Relaxed crystal structures

Re3Al2B (P4132), relaxed in r2SCAN:
{"group": "P4_132", "cell": {"a": 6.791}, "sites": [["Re", "12d", 0.125, 0.1976, 0.4476], ["Al", "8c", 0.0613, 0.0613, 0.0613], ["B", "4a", 0.375, 0.375, 0.375]]}

Li2Pd3B (P4132), relaxed in r2SCAN:
{"group": "P4_132", "cell": {"a": 6.772}, "sites": [["Pd", "12d", 0.125, 0.1939, 0.4439], ["Li", "8c", 0.0546, 0.0546, 0.0546], ["B", "4a", 0.375, 0.375, 0.375]]}

Li2Pt3P (P4132), relaxed in r2SCAN:
{"group": "P4_132", "cell": {"a": 7.119}, "sites": [["Pt", "12d", 0.125, 0.1701, 0.4201], ["Li", "8c", 0.0428, 0.0428, 0.0428], ["P", "4a", 0.375, 0.375, 0.375]]}
